Relaxed surfaces of PdGe (Pnma)

Miller indices refer to the conventional cell with roughly a = 5.8 Å, b = 3.5 Å, c = 6.3 Å. A slab's termination, or an adsorbate's site, needn't be the most stable one. Unless it was free, the lattice is the bulk crystal's, which may come from another functional.

A (010) slab (12 Ge and 12 Pd atoms), relaxed in r2SCAN:
24
Lattice="5.7636 0 0 0 6.2698 0 0 0 23.211" pbc="T T F"
Ge 1.853 0.392 7.194
Ge 4.735 2.743 7.194
Pd 2.841 4.331 7.367
Pd 5.723 5.073 7.367
Pd 0.036 1.216 8.948
Pd 2.918 1.919 8.948
Ge 1.077 3.59 8.935
Ge 3.959 5.815 8.935
Ge 1.814 0.468 10.701
Ge 4.695 2.667 10.701
Pd 2.846 4.345 10.747
Pd 5.728 5.06 10.747
Pd 0.036 1.21 12.464
Pd 2.917 1.925 12.464
Ge 1.068 3.603 12.51
Ge 3.95 5.802 12.51
Ge 1.805 0.455 14.276
Ge 4.687 2.68 14.276
Pd 2.845 4.351 14.263
Pd 5.727 5.054 14.263
Pd 0.04 1.197 15.844
Pd 2.922 1.938 15.844
Ge 1.029 3.527 16.017
Ge 3.91 5.878 16.017

A (010) slab with CO added as an adsorbate (1 C, 24 Ge, 1 O and 24 Pd atoms), relaxed in r2SCAN with the first 24 atoms held:
50
Lattice="5.7636 6.2698 0 -5.7636 6.2698 0 0 0 23.211" pbc="T T F"
Ge -1.029 2.743 5.944
Ge -3.91 6.662 5.944
Ge 1.853 6.662 5.944
Ge -1.029 9.013 5.944
Pd -2.922 4.331 6.117
Pd 2.841 4.331 6.117
Pd -0.04 5.073 6.117
Pd -0.04 11.343 6.117
Pd 0.036 1.216 7.698
Ge 1.077 3.59 7.685
Ge -1.805 5.815 7.685
Ge 3.959 5.815 7.685
Pd 0.036 7.486 7.698
Pd -2.845 8.189 7.698
Pd 2.918 8.189 7.698
Ge 1.077 9.86 7.685
Ge -1.068 2.667 9.451
Pd -2.917 4.345 9.497
Pd 2.846 4.345 9.497
Pd -0.036 5.06 9.497
Ge -3.95 6.738 9.451
Ge 1.814 6.738 9.451
Ge -1.068 8.937 9.451
Pd -0.036 11.33 9.497
Pd 0.037 1.205 11.197
Ge 3.953 5.808 11.245
Pd 0.037 7.484 11.203
Pd -2.846 8.19 11.21
Pd 2.934 8.192 11.245
Ge 1.057 3.588 11.253
Ge -1.828 5.802 11.262
Ge 1.085 9.879 11.263
Pd -2.9 4.341 13.044
Pd 2.833 4.339 12.967
Pd -0.042 5.067 12.98
Ge -4.006 6.747 13.038
Ge 1.783 6.735 13.012
Ge -1.084 8.944 13.015
Pd -0.056 11.345 13.013
Ge -1.012 2.64 13.099
Pd 0.033 7.47 14.602
Pd -2.866 8.229 14.584
Pd 2.925 8.187 14.597
Ge -1.848 5.886 14.741
Ge 3.847 5.852 14.747
Ge 1.033 9.789 14.725
Ge 1.033 3.622 14.789
Pd 0.037 1.192 14.884
C 0.554 0.608 16.692
O -4.894 6.602 17.75

A (010) slab with CO added as an adsorbate (1 C, 24 Ge, 1 O and 24 Pd atoms), relaxed in r2SCAN with the first 24 atoms held:
50
Lattice="5.7636 6.2698 0 -5.7636 6.2698 0 0 0 23.211" pbc="T T F"
Ge -1.029 2.743 5.944
Ge -3.91 6.662 5.944
Ge 1.853 6.662 5.944
Ge -1.029 9.013 5.944
Pd -2.922 4.331 6.117
Pd 2.841 4.331 6.117
Pd -0.04 5.073 6.117
Pd -0.04 11.343 6.117
Pd 0.036 1.216 7.698
Ge 1.077 3.59 7.685
Ge -1.805 5.815 7.685
Ge 3.959 5.815 7.685
Pd 0.036 7.486 7.698
Pd -2.845 8.189 7.698
Pd 2.918 8.189 7.698
Ge 1.077 9.86 7.685
Ge -1.068 2.667 9.451
Pd -2.917 4.345 9.497
Pd 2.846 4.345 9.497
Pd -0.036 5.06 9.497
Ge -3.95 6.738 9.451
Ge 1.814 6.738 9.451
Ge -1.068 8.937 9.451
Pd -0.036 11.33 9.497
Pd 0.032 1.215 11.209
Pd 0.033 7.472 11.215
Pd -2.843 8.202 11.224
Ge 1.089 9.856 11.231
Ge 1.062 3.604 11.269
Ge -1.833 5.786 11.278
Ge 3.929 5.805 11.251
Pd 2.921 8.192 11.252
Pd -0.025 11.332 12.901
Ge -1.112 2.681 13.036
Pd 2.851 4.357 13.043
Pd -0.07 5.043 13.025
Ge -3.952 6.729 13.003
Ge 1.788 6.709 13.034
Ge -1.055 8.964 13.019
Pd -2.939 4.359 13.109
Pd 0.07 1.23 14.555
Pd 0.035 7.449 14.585
Pd 2.926 8.124 14.643
Pd -2.836 8.216 14.575
Ge 1.046 3.55 14.77
Ge 4.081 5.755 14.781
Ge -1.866 5.898 14.812
Ge 0.944 9.794 14.774
C -0.493 10.801 16.181
O -0.421 10.837 17.342
